Relaxed point defects in Ag3Hg2In3Te8 (P-4)

Each is one defect in a periodic cell, named by the atoms that it adds and removes. Nearby atoms may have rearranged, and its site needn't be the most stable one. Unless it was free, the lattice is the bulk crystal's, which may come from another functional.

One interstitial H atom (Ag12HHg8In12Te32, charge +1), loosely relaxed in r2SCAN+rVV10:
65
Lattice="-12.9762 0 0 0 -12.9762 0 -6.4881 -6.4881 12.8303" pbc="T T T"
Ag -6.479 -12.976 0.033
Ag -6.496 -6.469 0.017
In -9.722 -3.231 0
In -3.234 -3.242 0.024
Ag -12.986 -12.942 0.058
Te -11.316 -11.368 1.612
Te -4.877 -11.372 1.613
Te -8.061 -8.121 1.598
Te -1.616 -8.053 1.565
Te -11.38 -4.856 1.601
Te -4.901 -4.868 1.603
Te -8.07 -1.626 1.613
Te -1.599 -1.603 1.627
Ag -13.311 -10.043 2.882
In -9.642 -6.411 3.125
In -9.721 -13.023 3.232
In -3.26 -12.992 3.237
Ag -6.47 -9.74 3.157
In -3.287 -6.499 3.213
Ag -12.972 -3.228 3.159
Ag -6.475 -3.239 3.176
H -12.085 -8.879 3.929
Te -14.604 -4.823 4.733
Te -11.393 -14.629 4.788
Te -4.919 -14.611 4.8
Te -8.036 -11.376 4.753
Te -4.93 -8.121 4.785
Te -8.063 -4.831 4.8
Te -14.601 -11.378 4.861
Te -11.184 -7.92 5.044
Hg -9.741 -16.213 6.44
Hg -3.268 -16.212 6.428
Hg -3.313 -9.725 6.425
Hg -12.955 -13.012 6.468
Hg -6.488 -12.981 6.487
Hg -9.597 -9.926 6.542
Hg -6.482 -6.465 6.466
Hg -13.212 -6.343 6.576
Te -14.621 -14.59 8.097
Te -8.139 -14.582 8.111
Te -11.337 -11.426 8.143
Te -4.841 -11.391 8.127
Te -14.66 -8.136 8.128
Te -8.118 -8.089 8.104
Te -11.327 -4.91 8.106
Te -4.817 -4.909 8.116
In -6.485 -16.236 9.648
In -12.977 -16.227 9.658
Ag -16.21 -12.992 9.694
Ag -9.724 -13.008 9.733
In -12.958 -9.731 9.679
In -6.479 -9.732 9.677
Ag -16.221 -6.508 9.728
Ag -9.731 -6.506 9.698
Te -14.569 -17.886 11.275
Te -8.092 -17.884 11.264
Te -17.862 -14.57 11.254
Te -11.388 -14.575 11.279
Te -14.587 -11.385 11.263
Te -8.094 -11.384 11.277
Te -17.879 -8.064 11.297
Te -11.364 -8.077 11.281
In -16.207 -16.204 12.806
In -9.741 -16.234 12.823
Ag -19.425 -12.95 12.829

One interstitial H atom (Ag12HHg8In12Te32, charge -1), loosely relaxed in r2SCAN+rVV10:
65
Lattice="-12.9762 0 0 0 -12.9762 0 -6.4881 -6.4881 12.8303" pbc="T T T"
In -3.271 -9.746 0.019
In -9.747 -3.268 0.001
In -3.22 -3.315 0.015
In -9.486 -10.127 0.371
Te -8.025 -1.692 1.546
Te -11.691 -11.412 1.623
Te -4.944 -11.37 1.595
H -8.535 -11.316 1.578
Te -1.614 -8.058 1.553
Te -8.034 -8.041 1.642
Te -11.406 -4.882 1.604
Te -4.91 -4.9 1.608
Te -1.622 -1.675 1.646
In -9.414 -12.557 2.814
In -3.275 -12.971 3.193
Ag -13.118 -9.676 3.217
Ag -6.429 -9.655 3.218
In -9.723 -6.466 3.206
In -3.205 -6.449 3.219
Ag -6.487 -3.277 3.207
Ag -12.833 -3.137 3.238
Te -11.13 -14.413 4.583
Te -4.902 -14.618 4.787
Te -14.611 -11.372 4.813
Te -11.387 -8.135 4.756
Te -4.81 -8.091 4.826
Te -14.516 -4.787 4.756
Te -8.119 -4.831 4.815
Te -7.992 -11.251 4.871
Hg -12.905 -13.123 6.274
Hg -9.846 -16.116 6.364
Hg -9.795 -9.761 6.448
Hg -12.977 -6.484 6.4
Hg -6.504 -6.478 6.41
Hg -16.223 -3.261 6.442
Hg -6.512 -13.019 6.481
Hg -16.242 -9.795 6.496
Te -14.591 -14.551 8.05
Te -8.113 -14.625 8.13
Te -11.37 -11.45 8.066
Te -14.591 -8.098 8.074
Te -8.111 -8.111 8.071
Te -11.315 -4.884 8.05
Te -4.867 -4.894 8.096
Te -4.83 -11.458 8.162
In -12.985 -16.232 9.609
In -12.949 -9.751 9.632
In -6.494 -9.765 9.649
Ag -16.237 -6.516 9.635
Ag -9.703 -6.475 9.624
In -6.396 -16.161 9.741
Ag -9.713 -12.968 9.672
Ag -16.24 -13.1 9.762
Te -14.521 -17.964 11.168
Te -8.122 -17.843 11.229
Te -11.371 -14.586 11.231
Te -14.592 -11.385 11.23
Te -17.867 -8.091 11.247
Te -11.273 -8.136 11.21
Te -8.04 -11.453 11.288
Te -17.625 -14.797 11.431
Ag -19.311 -13.083 12.764
Ag -12.966 -12.963 12.792
Ag -12.915 -6.566 12.766
Ag -6.631 -6.583 12.772

One interstitial Cu atom (Ag12CuHg8In12Te32, charge -1), loosely relaxed in r2SCAN+rVV10:
65
Lattice="-12.9762 0 0 0 -12.9762 0 -6.4881 -6.4881 12.8303" pbc="T T T"
Ag -0.055 -12.989 0.038
In -9.64 -9.922 0.116
In -3.204 -3.464 0.058
Te -4.991 -11.286 1.547
Te -1.684 -7.982 1.519
Te -8.13 -1.544 1.532
Te -8.106 -8.049 1.621
Te -5.065 -4.919 1.619
Te -11.435 -4.821 1.571
Te -1.695 -1.598 1.629
Te -11.511 -11.397 1.732
Ag -12.991 -9.427 3.104
Ag -6.488 -3.082 3.104
Cu -12.774 -13.391 3.206
In -3.412 -12.942 3.158
Ag -6.413 -9.536 3.212
In -3.393 -6.497 3.215
In -9.776 -6.443 3.16
Ag -12.917 -3.108 3.193
In -9.736 -12.982 3.256
Te -14.35 -11.529 4.448
Te -7.987 -4.875 4.625
Te -8.069 -11.261 4.714
Te -14.619 -4.793 4.662
Te -4.949 -14.56 4.828
Te -11.377 -8.038 4.814
Te -11.154 -14.753 4.934
Te -4.647 -8.279 4.935
Hg -6.445 -6.603 6.24
Hg -12.943 -13.091 6.43
Hg -9.708 -9.707 6.42
Hg -13.092 -6.393 6.369
Hg -3.257 -3.28 6.413
Hg -6.556 -12.869 6.461
Hg -15.705 -10.122 6.516
Hg -9.315 -3.653 6.747
Te -11.416 -11.311 8.024
Te -4.958 -4.872 8.015
Te -14.687 -14.536 8.079
Te -4.859 -11.326 8.057
Te -14.622 -7.977 8.107
Te -8.13 -8.018 8.055
Te -11.406 -4.925 8.099
Te -8.131 -14.492 8.15
In -13.011 -16.197 9.608
Ag -9.873 -12.924 9.626
In -6.513 -9.718 9.592
In -12.969 -9.601 9.647
Ag -16.364 -6.477 9.608
In -6.448 -16.14 9.677
Ag -16.34 -12.955 9.695
Ag -9.777 -6.489 9.698
Te -14.601 -17.925 11.123
Te -8.08 -11.444 11.141
Te -8.092 -17.848 11.241
Te -11.416 -14.551 11.232
Te -14.613 -11.328 11.184
Te -17.755 -14.659 11.347
Te -11.278 -8.157 11.33
Te -17.922 -8.054 11.254
Ag -19.414 -12.97 12.735
Ag -12.968 -6.482 12.714
In -9.749 -16.204 12.795
Ag -13.079 -12.981 12.759
In -16.247 -9.713 12.793

One interstitial Cu atom (Ag24CuHg16In24Te64, charge +1), relaxed in r2SCAN+rVV10:
129
Lattice="0 12.9762 -12.8303 12.9762 0 -12.8303 -12.9762 0 -12.8303" pbc="T T T"
Te 1.565 11.295 -33.719
Hg -0.029 12.956 -32.081
Hg 6.55 12.916 -31.925
Te 1.645 8.052 -30.4
Te -1.652 11.364 -30.419
Te 4.798 11.356 -30.414
In -0.005 9.717 -28.86
Ag -3.247 6.465 -28.805
Ag 3.257 6.47 -28.801
Ag -3.244 12.948 -28.81
Ag -9.742 12.952 -28.813
Ag 3.243 12.97 -28.796
Te 4.884 8.097 -27.264
Te 8.108 11.396 -27.255
Te 1.605 4.883 -27.235
Te -1.614 8.069 -27.244
Te -4.89 11.354 -27.247
Te 1.583 11.384 -27.247
Ag -0.002 6.487 -25.674
Ag 6.499 6.532 -25.684
In -3.257 9.709 -25.664
In 3.248 9.748 -25.684
Ag -0.025 12.964 -25.652
Ag 6.498 12.971 -25.663
Ag -0.048 0.004 -25.614
Te -1.573 4.863 -24.074
Te 4.901 4.907 -24.085
Te -4.878 8.064 -24.068
Te 1.599 8.103 -24.104
Te 8.094 8.114 -24.08
Te -8.033 11.304 -24.135
Te -1.625 11.35 -24.066
Te 4.897 11.365 -24.077
Te 1.686 1.627 -23.99
Te 11.385 11.351 -24.038
Ag 0.031 9.744 -22.55
In -3.23 6.455 -22.461
In 3.244 6.51 -22.487
Ag -6.483 9.685 -22.529
Ag 6.507 9.748 -22.522
In -9.681 12.804 -22.468
In 3.243 12.971 -22.472
Ag 0.013 3.316 -22.444
Cu 2.558 2.77 -21.718
Te -1.576 1.64 -20.906
Te 4.833 1.586 -20.918
Te 8.044 4.821 -20.94
Te -4.921 4.861 -20.901
Te -8.069 8.106 -20.91
Te 4.898 8.142 -20.917
Te 11.373 8.101 -20.906
Te -1.603 8.156 -20.937
Te 1.571 11.346 -20.905
Te -4.958 11.367 -20.931
Te 8.072 11.352 -20.887
Te 1.547 5.017 -20.812
Hg -3.316 3.191 -19.31
Hg 6.532 6.53 -19.298
Hg -9.747 9.668 -19.271
Hg 3.231 9.741 -19.287
Hg 9.724 9.723 -19.275
Hg -3.285 9.775 -19.3
Hg -6.498 6.498 -19.209
Hg 6.454 12.969 -19.227
Hg 3.195 3.296 -19.112
Hg -0.284 6.677 -18.985
Te -4.847 1.56 -17.573
Te 1.617 1.561 -17.572
Te 8.161 1.635 -17.575
Te -8.135 4.882 -17.584
Te 4.888 4.914 -17.608
Te 11.33 4.884 -17.58
Te -4.822 8.093 -17.599
Te 1.651 8.101 -17.556
Te 8.144 8.066 -17.579
Te -1.65 11.371 -17.594
Te 4.825 11.359 -17.575
Te -1.723 4.81 -17.548
Ag 9.758 0.01 -15.992
In -12.959 3.235 -16.038
In -6.483 3.235 -16.034
In -0.003 3.225 -16.004
In 6.476 3.239 -16.01
Ag 3.232 6.435 -16.011
Ag -3.253 6.502 -15.97
In -6.47 9.742 -16.041
In 6.479 9.708 -16.032
In 0.018 9.777 -15.999
Te -8.095 1.583 -14.423
Te -1.626 1.578 -14.408
Te 4.877 1.585 -14.408
Te 11.395 1.594 -14.402
Te -4.899 4.898 -14.415
Te 1.6 4.886 -14.414
Te 8.094 4.882 -14.401
Te 4.873 8.04 -14.441
Te -1.592 8.091 -14.422
Te 1.611 11.412 -14.351
Ag -6.47 0.01 -12.859
In 3.251 9.685 -12.856
In -3.264 3.241 -12.845
In 3.237 3.237 -12.828
In 9.741 3.231 -12.829
In -9.691 3.263 -12.849
Ag -0.013 6.482 -12.838
Ag 6.486 6.485 -12.836
In -3.23 9.741 -12.847
Te -1.604 4.864 -11.259
Te 1.602 8.08 -11.25
Te -4.919 1.619 -11.248
Te 1.587 1.599 -11.248
Te 8.09 1.609 -11.239
Te 4.896 4.87 -11.248
In -3.267 0.009 -9.652
Ag -6.553 3.218 -9.701
Ag -0.01 3.235 -9.701
Ag 6.483 3.237 -9.694
In -3.256 6.469 -9.655
Ag -0.004 9.683 -9.69
In 9.73 0.003 -9.63
In 3.243 6.47 -9.639
Te -1.593 1.622 -8.083
Te 4.901 1.633 -8.076
Te 1.576 4.841 -8.078
Hg -3.224 3.272 -6.474
Hg -0.01 0.007 -6.396
Hg 3.242 3.246 -6.443
Hg -0.005 6.481 -6.413
Te 1.661 1.58 -4.755

One interstitial F atom (Ag12FHg8In12Te32, charge +1), loosely relaxed in r2SCAN+rVV10:
65
Lattice="-12.9762 0 0 0 -12.9762 0 -6.4881 -6.4881 12.8303" pbc="T T T"
In -3.295 -9.692 0.001
In -9.768 -3.189 0
In -3.256 -3.232 0.028
F -11.422 -12.454 0.655
Te -4.909 -11.34 1.601
Te -7.943 -7.985 1.611
Te -1.665 -8.005 1.55
Te -11.377 -4.857 1.589
Te -4.933 -4.831 1.61
Te -8.126 -1.527 1.587
Te -1.612 -1.648 1.679
Te -11.157 -10.958 2.001
Ag -6.586 -3.218 3.135
In -3.299 -12.974 3.207
Ag -13.299 -9.663 3.231
Ag -6.458 -9.693 3.183
In -9.699 -6.447 3.17
In -3.275 -6.419 3.217
Ag -12.907 -3.232 3.194
In -9.587 -12.969 3.409
Te -11.305 -8.267 4.627
Te -4.913 -14.669 4.75
Te -11.372 -14.582 4.815
Te -14.659 -11.375 4.845
Te -4.889 -8.081 4.795
Te -14.53 -4.844 4.763
Te -8.125 -4.813 4.798
Te -7.927 -11.31 4.887
Hg -12.968 -6.6 6.297
Hg -6.509 -6.444 6.417
Hg -16.199 -3.24 6.409
Hg -9.753 -16.209 6.502
Hg -12.98 -12.959 6.462
Hg -6.377 -13.042 6.493
Hg -9.68 -9.748 6.468
Hg -3.301 -9.694 6.469
Te -11.377 -4.967 8.028
Te -14.623 -14.575 8.092
Te -8.11 -14.56 8.106
Te -11.329 -11.368 8.094
Te -4.802 -11.408 8.138
Te -14.58 -8.071 8.063
Te -8.128 -8.048 8.084
Te -4.831 -4.887 8.071
In -13.002 -16.276 9.612
In -6.447 -16.212 9.637
In -6.51 -9.757 9.608
Ag -16.184 -6.467 9.631
Ag -16.159 -12.974 9.737
Ag -9.726 -12.958 9.67
In -12.957 -9.706 9.654
Ag -9.741 -6.46 9.668
Te -17.845 -8.086 11.148
Te -8.138 -17.784 11.229
Te -11.389 -14.583 11.179
Te -14.623 -17.874 11.297
Te -17.856 -14.533 11.271
Te -8.122 -11.361 11.257
Te -14.573 -11.322 11.286
Te -11.35 -8.053 11.261
Ag -6.927 -6.867 12.454
Ag -12.953 -19.442 12.827
In -16.08 -16.03 12.819
Ag -12.89 -12.919 12.758
Ag -6.484 -12.92 12.82

One interstitial F atom (Ag24FHg16In24Te64, charge -1), relaxed in r2SCAN+rVV10:
129
Lattice="0 12.9762 -12.8303 12.9762 0 -12.8303 -12.9762 0 -12.8303" pbc="T T T"
Te 1.75 11.466 -33.854
Hg 0.094 12.911 -32.158
Hg 0.021 6.511 -32.063
Hg -3.211 9.743 -32.084
Hg 3.183 9.798 -32.147
Te 1.7 8.077 -30.418
Te -1.588 11.393 -30.439
Te 4.844 11.377 -30.42
In -6.458 9.728 -28.865
In 0.028 9.717 -28.879
In 0.086 3.289 -28.8
Ag 3.22 6.44 -28.774
Ag -3.205 6.486 -28.809
Ag -3.208 12.962 -28.835
Ag 9.727 12.965 -28.825
Te 4.883 8.084 -27.258
Te -4.839 11.372 -27.259
Te 1.618 11.383 -27.252
Te -1.545 8.056 -27.238
Te 8.096 11.378 -27.245
Te 1.763 4.766 -27.14
In -3.229 3.243 -25.671
Ag 0.098 6.419 -25.719
In -3.207 9.715 -25.689
In 3.247 9.727 -25.667
Ag -6.506 12.951 -25.708
Ag 0.006 12.973 -25.67
Te 1.363 1.615 -24.063
Te -1.598 4.913 -24.099
Te 4.919 4.951 -24.051
Te -4.88 8.108 -24.089
Te 1.586 8.105 -24.078
Te 8.092 8.092 -24.067
Te -8.056 11.295 -24.103
Te 11.376 11.332 -24.053
Te -1.6 11.375 -24.075
Te 4.897 11.365 -24.074
Ag -0.087 3.309 -22.452
Ag 6.503 3.301 -22.488
In -3.247 6.497 -22.478
In 3.244 6.51 -22.466
Ag -6.473 9.711 -22.505
Ag -0.004 9.74 -22.527
Ag 6.495 9.733 -22.518
Ag -12.883 9.805 -22.469
Te -1.6 1.622 -20.862
Te -4.893 4.857 -20.906
Te 1.594 4.864 -20.892
Te 8.132 4.878 -20.884
Te -8.084 8.134 -20.893
Te -1.594 8.135 -20.906
Te 4.905 8.138 -20.892
Te 11.441 8.166 -20.908
Te 1.587 11.341 -20.904
Te 8.087 11.334 -20.9
Te -4.906 11.356 -20.909
Te 4.943 1.707 -20.825
Hg -3.251 3.248 -19.253
Hg -6.496 6.497 -19.253
Hg -3.258 9.746 -19.27
Hg 3.243 9.736 -19.26
Hg -6.481 0.002 -19.246
Hg 6.481 0.008 -19.231
Hg 3.24 3.259 -19.228
Hg -0.011 6.496 -19.248
Hg 6.509 6.502 -19.244
Te -4.826 1.583 -17.591
Te 1.635 1.591 -17.587
Te 8.152 1.601 -17.589
Te -8.131 4.908 -17.598
Te -1.647 4.901 -17.584
Te 4.857 4.921 -17.575
Te 11.388 4.896 -17.563
Te -4.836 8.082 -17.592
Te 1.643 8.082 -17.59
Te 8.171 8.076 -17.585
Te -1.643 11.383 -17.597
Te 4.86 11.366 -17.596
In -6.488 3.242 -16.058
Ag 3.253 0.008 -15.995
In -0.002 3.239 -16.036
In 6.502 3.253 -16.041
Ag -3.249 6.49 -15.981
Ag 3.236 6.493 -15.982
In -6.49 9.734 -16.041
In 0 9.736 -16.035
Ag 3.224 12.952 -16.03
Te -8.068 1.551 -14.516
Te 11.359 1.614 -14.458
Te -1.604 1.599 -14.409
Te 4.894 1.603 -14.419
Te -4.885 4.885 -14.421
Te 1.604 4.891 -14.417
Te 8.106 4.898 -14.418
Te -1.604 8.086 -14.417
Te 4.891 8.081 -14.431
Te 1.608 11.378 -14.419
Ag -6.474 6.508 -12.854
Ag -0.082 12.925 -12.89
Ag 6.494 0.004 -12.834
In -3.262 3.232 -12.822
In 3.253 3.249 -12.84
Ag -0.002 6.486 -12.836
Ag 6.495 6.492 -12.84
In -3.249 9.727 -12.829
In 3.243 9.713 -12.837
In -9.566 2.987 -12.592
F -8.407 1.63 -11.261
Te -4.933 1.618 -11.252
Te 1.604 1.612 -11.248
Te 8.095 1.613 -11.244
Te -1.6 4.877 -11.248
Te 4.897 4.884 -11.246
Te 1.581 8.094 -11.24
In -9.555 0.275 -9.888
In -3.267 0.024 -9.665
Ag 0.004 3.25 -9.693
Ag 6.494 3.248 -9.691
In 3.248 0 -9.636
In 9.742 0.003 -9.634
In -3.203 6.519 -9.622
In 3.249 6.499 -9.638
Te -1.598 1.644 -8.089
Te 4.904 1.64 -8.073
Te 1.595 4.853 -8.077
Hg -0.011 0.017 -6.429
Hg 3.244 3.247 -6.421
Hg -3.205 3.269 -6.403
Te 1.633 1.592 -4.772

One interstitial Cl atom (Ag12ClHg8In12Te32, charge -1), relaxed in r2SCAN+rVV10:
65
Lattice="-12.9762 0 0 0 -12.9762 0 -6.4881 -6.4881 12.8303" pbc="T T T"
In -9.692 -9.858 0.069
Te -11.597 -11.388 1.569
Cl -8.123 -11.357 1.572
Te -4.793 -11.353 1.574
Te -1.584 -8.061 1.57
Te -8.12 -7.953 1.568
Te -11.472 -4.891 1.586
Te -4.892 -4.894 1.587
Te -8.11 -1.762 1.553
Te -1.598 -1.666 1.591
In -9.709 -12.897 3.081
In -3.211 -12.981 3.177
Ag -13.033 -9.694 3.174
Ag -6.537 -9.68 3.19
In -3.249 -6.496 3.192
In -9.769 -6.431 3.189
Ag -6.488 -3.276 3.158
Ag -12.983 -3.237 3.201
Te -11.351 -14.589 4.719
Te -4.925 -14.581 4.743
Te -14.575 -11.339 4.776
Te -11.366 -8.14 4.761
Te -4.893 -8.133 4.766
Te -14.589 -4.855 4.767
Te -8.092 -4.843 4.776
Te -8.124 -11.336 4.92
Hg -9.744 -16.181 6.381
Hg -3.278 -16.188 6.373
Hg -12.933 -12.971 6.367
Hg -3.274 -9.762 6.411
Hg -12.968 -6.496 6.382
Hg -6.506 -6.49 6.398
Hg -6.511 -12.974 6.472
Hg -9.762 -9.722 6.498
Te -14.606 -14.551 8.004
Te -14.606 -8.112 8.026
Te -11.307 -4.906 8.025
Te -4.85 -4.901 8.035
Te -8.132 -14.601 8.101
Te -11.356 -11.407 8.115
Te -4.825 -11.413 8.112
Te -8.115 -8.065 8.102
In -12.971 -16.219 9.535
In -6.464 -16.239 9.628
In -13.004 -9.742 9.634
In -6.483 -9.743 9.632
Ag -16.264 -6.558 9.585
Ag -16.221 -13.058 9.665
Ag -9.753 -13.015 9.685
Ag -9.781 -6.508 9.662
Te -14.603 -17.879 11.03
Te -8.112 -17.886 11.19
Te -11.385 -14.619 11.238
Te -14.603 -11.421 11.204
Te -8.096 -11.406 11.225
Te -17.845 -8.113 11.244
Te -11.368 -8.123 11.244
Te -17.818 -14.643 11.254
Ag -12.983 -6.478 12.731
In -9.677 -16.224 12.814
Ag -6.461 -13.013 12.752
Ag -12.953 -12.947 12.78
In -16.251 -9.828 12.826
In -9.729 -9.769 12.821
Ag -6.57 -6.552 12.762

One interstitial Cl atom (Ag12ClHg8In12Te32, charge +1), relaxed in r2SCAN+rVV10:
65
Lattice="-12.9762 0 0 0 -12.9762 0 -6.4881 -6.4881 12.8303" pbc="T T T"
In -3.227 -9.784 0.007
Ag -0.023 -0.028 0.007
Ag -6.702 -12.812 0.084
Ag -6.555 -6.442 0.052
In -3.307 -3.109 0.081
Te -11.465 -4.889 1.369
Te -1.618 -8.063 1.546
Te -11.427 -11.337 1.557
Te -4.964 -11.304 1.591
Te -8.109 -8.108 1.611
Te -4.901 -4.861 1.587
Te -8.147 -1.612 1.591
Te -1.571 -1.609 1.656
In -3.379 -12.997 3.117
Ag -13.035 -9.722 3.111
In -9.832 -6.427 3.055
Ag -12.955 -3.355 3.096
Ag -6.507 -3.225 3.112
In -9.808 -12.949 3.153
Ag -6.507 -9.685 3.215
In -3.26 -6.479 3.193
Te -14.703 -11.349 4.63
Te -11.326 -14.739 4.683
Te -8.058 -11.417 4.733
Te -11.429 -8.061 4.661
Te -8.136 -4.849 4.652
Te -4.926 -14.641 4.762
Te -4.869 -8.122 4.795
Te -14.56 -4.866 4.764
Hg -13.347 -13.389 5.956
Hg -9.329 -9.311 6
Hg -6.42 -6.324 6.314
Hg -16.187 -16.187 6.394
Hg -6.436 -12.958 6.445
Hg -16.163 -9.72 6.436
Hg -13.007 -6.512 6.432
Hg -9.716 -3.327 6.424
Cl -12 -11.006 6.69
Te -8.011 -14.701 8.016
Te -8.078 -7.877 8.026
Te -14.632 -14.53 8.108
Te -4.846 -11.34 8.086
Te -14.439 -8.234 8.124
Te -11.345 -4.918 8.079
Te -4.73 -4.934 8.053
Te -10.461 -11.086 8.75
In -13.003 -16.263 9.618
In -6.387 -16.303 9.63
In -6.517 -9.644 9.55
Ag -16.148 -6.648 9.583
Ag -9.756 -13.551 9.704
Ag -16.236 -12.915 9.693
Ag -9.768 -6.481 9.715
In -12.727 -9.71 9.834
Te -8.349 -11.225 11.076
Te -14.711 -17.852 11.18
Te -8.068 -17.882 11.239
Te -17.888 -14.526 11.219
Te -14.535 -11.355 11.221
Te -17.889 -8.056 11.202
Te -11.503 -14.68 11.379
Te -11.411 -7.848 11.448
Ag -6.71 -12.943 12.618
In -16.225 -9.704 12.749
In -16.255 -16.176 12.817

One interstitial Cl atom (Ag12ClHg8In12Te32, atomic moments summing to 0.7 μB), relaxed in r2SCAN+rVV10:
65
Lattice="-12.9762 0 0 0 -12.9762 0 -6.4881 -6.4881 12.8303" pbc="T T T"
Ag -6.651 -12.887 0.013
In -3.237 -9.755 0.011
Ag -0.015 -0.008 0.001
Te -5.018 -11.29 1.534
Te -11.375 -4.894 1.525
Te -4.878 -4.86 1.531
Te -11.398 -11.34 1.554
Te -8.108 -8.066 1.575
Te -1.596 -8.091 1.58
Te -8.108 -1.618 1.593
Te -1.617 -1.622 1.569
In -3.443 -13.033 3.014
Ag -12.996 -9.738 3.143
Ag -12.977 -3.277 3.084
Ag -6.502 -3.282 3.096
In -9.759 -12.943 3.154
Ag -6.542 -9.67 3.171
In -9.804 -6.518 3.196
In -3.245 -6.456 3.161
Te -14.801 -11.376 4.509
Te -11.323 -14.689 4.693
Te -4.927 -14.669 4.729
Te -8.098 -11.334 4.742
Te -4.88 -8.103 4.732
Te -8.119 -4.852 4.696
Te -14.546 -4.848 4.738
Te -11.353 -8.211 4.791
Hg -13.381 -13.332 5.903
Hg -6.433 -12.925 6.346
Hg -6.398 -6.357 6.324
Hg -16.175 -16.187 6.387
Hg -16.17 -9.709 6.377
Hg -13.004 -6.561 6.361
Hg -9.732 -3.31 6.435
Hg -9.552 -9.64 6.477
Cl -12.676 -10.882 6.891
Te -8.014 -14.648 7.977
Te -4.841 -11.34 8.043
Te -11.346 -4.949 8.05
Te -14.61 -14.53 8.076
Te -14.613 -8.074 8.092
Te -7.993 -7.876 8.078
Te -4.767 -4.875 8.05
Te -10.465 -11.052 8.812
In -6.434 -16.254 9.619
In -12.961 -16.243 9.582
In -12.829 -9.697 9.578
In -6.467 -9.663 9.599
Ag -16.232 -12.915 9.651
Ag -16.237 -6.529 9.653
Ag -9.736 -6.476 9.71
Ag -9.555 -13.426 9.816
Te -8.075 -17.854 11.248
Te -14.653 -17.827 11.178
Te -17.846 -14.546 11.202
Te -14.528 -11.338 11.156
Te -8.06 -11.343 11.244
Te -11.442 -14.63 11.315
Te -17.847 -8.077 11.268
Te -11.429 -7.919 11.335
In -16.227 -16.185 12.81
Ag -6.492 -13.002 12.799
Ag -13.027 -12.916 12.815
In -16.184 -9.754 12.786
In -9.763 -9.663 12.765

One interstitial Ni atom (Ag12Hg8In12NiTe32, charge +2, atomic moments summing to 1.7 μB), relaxed in r2SCAN+rVV10:
65
Lattice="-12.9762 0 0 0 -12.9762 0 -6.4881 -6.4881 12.8303" pbc="T T T"
In -3.291 -9.699 0.02
Ag -6.459 -6.597 0.038
Ag -0.021 -6.408 0.036
In -3.196 -3.3 0.021
Te -11.408 -11.349 1.516
Te -8.044 -1.636 1.515
Te -4.954 -11.361 1.605
Te -1.611 -8.074 1.584
Te -4.886 -4.914 1.582
Te -11.384 -4.801 1.619
Te -1.545 -1.638 1.61
Te -8.068 -8.185 1.651
In -9.738 -12.989 3.004
In -3.248 -12.983 3.132
Ag -12.983 -9.727 3.082
In -9.733 -6.481 3.141
Ag -6.49 -3.267 3.088
In -3.26 -6.505 3.217
Ag -6.551 -9.829 3.282
Ag -12.951 -3.217 3.255
Te -4.875 -14.662 4.685
Te -14.622 -11.274 4.678
Te -11.463 -8.061 4.683
Te -8.039 -4.879 4.705
Te -4.926 -8.148 4.788
Te -14.58 -4.852 4.787
Te -11.271 -14.457 4.91
Te -8.297 -11.506 4.965
Hg -13.253 -12.916 6.42
Hg -6.231 -12.947 6.374
Hg -16.213 -9.692 6.422
Hg -9.776 -9.419 6.401
Hg -13.003 -6.465 6.446
Hg -6.447 -6.441 6.424
Hg -9.726 -3.438 6.374
Hg -3.273 -3.26 6.404
Ni -9.75 -13.045 6.589
Te -11.346 -11.343 7.92
Te -8.045 -14.616 7.956
Te -14.652 -14.607 8.096
Te -4.777 -11.371 8.121
Te -14.58 -8.111 8.098
Te -8.083 -8.034 8.101
Te -11.319 -4.929 8.109
Te -4.843 -4.872 8.112
Ag -9.723 -12.991 9.44
In -12.943 -16.206 9.64
In -6.505 -9.767 9.642
In -6.475 -16.238 9.732
Ag -16.198 -13.002 9.718
In -12.988 -9.746 9.72
Ag -16.209 -6.499 9.653
Ag -9.718 -6.506 9.71
Te -14.571 -17.867 11.212
Te -11.315 -14.522 11.177
Te -8.138 -11.445 11.183
Te -17.86 -8.09 11.206
Te -8.135 -17.867 11.294
Te -17.876 -14.518 11.296
Te -14.544 -11.457 11.299
Te -11.321 -8.122 11.271
In -16.201 -16.213 12.79
In -16.224 -9.74 12.775
Ag -12.951 -6.473 12.771
Ag -6.496 -6.524 12.794

One interstitial Ni atom (Ag12Hg8In12NiTe32, charge +4, atomic moments summing to 3.1 μB), loosely relaxed in r2SCAN+rVV10:
65
Lattice="-12.9762 0 0 0 -12.9762 0 -6.4881 -6.4881 12.8303" pbc="T T T"
Ag -6.444 -6.497 0.036
Ag -0.008 -6.513 0.013
Ag -6.535 -0.025 0.015
Te -4.931 -11.352 1.54
Te -8.082 -8.117 1.593
Te -1.573 -8.134 1.596
Te -11.401 -4.887 1.584
Te -4.844 -4.85 1.577
Te -8.063 -1.663 1.611
Te -11.32 -11.431 1.66
Te -1.561 -1.625 1.73
Ni -13.787 -12.124 2.343
Ag -6.512 -9.773 3.136
In -3.419 -12.985 3.233
Ag -12.941 -9.715 3.173
In -9.734 -6.483 3.187
In -3.198 -6.468 3.178
Ag -12.906 -3.316 3.241
Ag -6.478 -3.301 3.152
In -9.665 -13.071 3.297
Te -4.917 -8.125 4.682
Te -11.349 -14.683 4.834
Te -4.955 -14.666 4.805
Te -14.54 -11.427 4.758
Te -8.064 -11.327 4.794
Te -11.382 -8.128 4.765
Te -14.557 -4.858 4.804
Te -8.069 -4.869 4.765
Hg -16.213 -16.216 6.422
Hg -9.748 -9.723 6.417
Hg -12.929 -6.46 6.425
Hg -6.482 -6.503 6.397
Hg -12.906 -13.038 6.509
Hg -6.506 -12.959 6.45
Hg -3.375 -9.542 6.495
Hg -9.681 -3.298 6.47
Te -14.62 -14.591 8.095
Te -8.121 -14.575 8.108
Te -11.278 -11.402 8.103
Te -4.763 -11.424 8.072
Te -14.565 -8.081 8.069
Te -8.111 -8.094 8.063
Te -11.282 -4.944 8.128
Te -4.809 -4.94 8.058
In -12.966 -16.256 9.637
In -6.467 -16.268 9.598
In -12.974 -9.776 9.638
In -6.451 -9.752 9.586
Ag -16.189 -6.518 9.648
Ag -16.17 -12.989 9.714
Ag -9.688 -12.986 9.717
Ag -9.673 -6.538 9.703
Te -11.373 -14.558 11.238
Te -17.891 -14.542 11.215
Te -17.841 -8.078 11.216
Te -11.392 -8.044 11.237
Te -14.605 -17.903 11.256
Te -8.059 -17.904 11.275
Te -14.559 -11.405 11.295
Te -8.046 -11.379 11.256
In -16.21 -16.148 12.748
In -9.734 -9.714 12.742
In -9.724 -16.205 12.785
In -16.233 -9.736 12.819
Ag -19.439 -6.555 12.822
